Relaxed structures from a DFT study of a vacancy of C next to a vacancy of Si in SiC (P63mc); 4H polytype, on the Si site with 4 C at 1.88 to 1.89 Å and the C site with 4 Si at 1.88 to 1.90 Å

They can include metastable forms, forms that only their symmetry keeps from distorting, and reference structures, such as a clean host or a free molecule. Many lattices were held, and may come from another functional. Learned potentials proposed many of the starting structures, and made any amorphous part.

A supercell with the defect (79 C and 79 Si atoms, charge -2), relaxed in r2SCAN:
158
Lattice="-6.1558 10.6622 0 7.6948 -2.6655 -10.0772 -12.3116 -5.3311 0" pbc="T T T"
Si -3.072 -0.007 -10.071
Si 0.001 0.005 -10.075
C -6.159 -5.327 -8.184
C -3.084 -5.333 -8.184
C -7.695 -2.663 -8.188
C -4.617 -2.665 -8.188
C -1.538 -2.666 -8.187
C 1.54 -2.663 -8.191
C 4.616 -2.664 -8.188
C -9.226 0 -8.187
C -6.148 0.003 -8.189
C -3.077 0.001 -8.186
C -0.003 0.008 -8.189
C 3.076 0.002 -8.19
C -10.771 2.665 -8.186
C -7.689 2.671 -8.192
C -4.595 2.681 -8.214
C -1.558 2.68 -8.207
C 1.534 2.671 -8.193
C -6.159 5.332 -8.188
C 0.003 5.333 -8.188
C -3.078 5.328 -8.048
Si -4.621 -6.222 -7.559
Si -6.156 -3.556 -7.556
Si -3.075 -3.555 -7.557
Si 0.015 -3.559 -7.566
Si -7.693 -0.886 -7.556
Si -4.613 -0.892 -7.551
Si -1.537 -0.891 -7.558
Si 1.538 -0.901 -7.565
Si 4.613 -0.901 -7.564
Si -9.232 1.778 -7.561
Si -6.146 1.787 -7.572
Si -3.078 1.787 -7.56
Si -0.007 1.784 -7.568
Si 3.072 1.775 -7.563
Si -7.686 4.454 -7.561
Si -4.576 4.481 -7.579
Si -1.58 4.482 -7.579
Si 1.529 4.454 -7.563
Si -3.078 7.063 -7.587
Si -0.013 7.103 -7.566
C -7.694 -6.215 -5.658
C -9.238 -3.554 -5.67
C -6.154 -3.554 -5.66
C -3.081 -3.555 -5.66
C -10.766 -0.889 -5.663
C -7.69 -0.89 -5.665
C -4.615 -0.896 -5.658
C -1.541 -0.89 -5.665
C 1.534 -0.885 -5.664
C -12.314 1.774 -5.66
C -9.232 1.775 -5.664
C -6.153 1.777 -5.677
C -3.08 1.781 -5.669
C -0.005 1.778 -5.669
C -10.777 4.44 -5.659
C -7.704 4.444 -5.657
C -4.643 4.428 -5.653
C -1.517 4.429 -5.651
C -6.153 7.106 -5.666
C -3.079 7.132 -5.651
Si -3.08 5.331 -5.085
Si -6.155 -5.33 -5.041
Si -7.697 -2.668 -5.036
Si -4.616 -2.672 -5.015
Si -1.532 -2.67 -5.037
Si -9.229 -0.004 -5.035
Si -6.151 0.002 -5.035
Si -3.078 0.003 -5.033
Si -0.004 -0.001 -5.038
Si 3.074 -0.001 -5.042
Si -10.776 2.657 -5.043
Si -7.692 2.665 -5.042
Si -4.621 2.672 -5.036
Si -1.538 2.672 -5.034
Si 1.536 2.666 -5.041
Si -9.242 5.334 -5.038
Si -6.154 5.327 -5.037
Si -0.001 5.322 -5.038
Si -4.611 7.997 -5.037
Si -1.547 7.995 -5.04
C -9.236 -5.333 -3.151
C -10.777 -2.668 -3.152
C -7.698 -2.675 -3.166
C -6.15 0.001 -3.165
C -3.084 0 -3.164
C -10.769 2.658 -3.153
C -7.692 2.661 -3.153
C -3.078 5.33 -3.163
C -7.694 7.988 -3.166
C -4.619 -2.671 -3.118
C -12.307 -0.001 -3.144
C -9.228 -0.006 -3.146
C -0.007 -0.004 -3.147
C -13.846 2.665 -3.145
C -4.618 2.661 -3.147
C -1.543 2.658 -3.145
C -12.311 5.323 -3.135
C -9.24 5.326 -3.131
C -6.16 5.332 -3.145
C -4.619 7.999 -3.145
Si -10.779 -4.446 -2.518
Si -7.699 -4.433 -2.525
Si -12.317 -1.781 -2.516
Si -9.226 -1.787 -2.505
Si -6.167 -1.773 -2.461
Si -3.066 -1.774 -2.459
Si -13.853 0.883 -2.525
Si -10.767 0.88 -2.515
Si -7.68 0.877 -2.506
Si -4.615 0.877 -2.515
Si -1.553 0.878 -2.502
Si -12.307 3.542 -2.521
Si -9.23 3.543 -2.522
Si -15.389 3.551 -2.519
Si -6.152 3.553 -2.52
Si -3.08 3.555 -2.523
Si -10.778 6.224 -2.51
Si -7.693 6.232 -2.523
Si -4.614 6.219 -2.525
Si -6.166 8.878 -2.504
C -6.295 -1.706 -0.685
C -9.092 8.957 -0.686
C -10.768 -4.444 -0.623
C -12.322 -1.77 -0.622
C -9.266 -1.79 -0.615
C -13.848 0.893 -0.625
C -10.77 0.889 -0.62
C -7.701 0.916 -0.618
C -4.616 0.889 -0.626
C -1.534 0.912 -0.611
C -15.37 3.556 -0.622
C -12.29 3.559 -0.628
C -9.247 3.565 -0.631
C -6.158 3.56 -0.624
C -3.082 3.56 -0.624
C -13.83 6.229 -0.635
C -7.714 6.232 -0.633
C -4.618 6.222 -0.625
C -6.122 8.874 -0.613
Si -10.785 -2.664 0.001
Si -7.655 -2.631 -0.01
Si -6.144 -0.052 -0.015
Si -3.084 -0.054 -0.016
Si -12.31 0 -0.002
Si -9.223 -0.008 -0.004
Si -16.917 2.67 -0.001
Si -13.842 2.67 0.001
Si -4.619 2.652 -0.006
Si -1.543 2.668 0
Si -15.379 5.335 -0.002
Si -12.297 5.342 -0.018
Si -9.236 5.335 -0.007
Si -6.166 5.335 -0.003
Si -3.082 5.331 -0.002
Si -7.736 8.034 -0.012
Si -6.164 10.655 -0.004
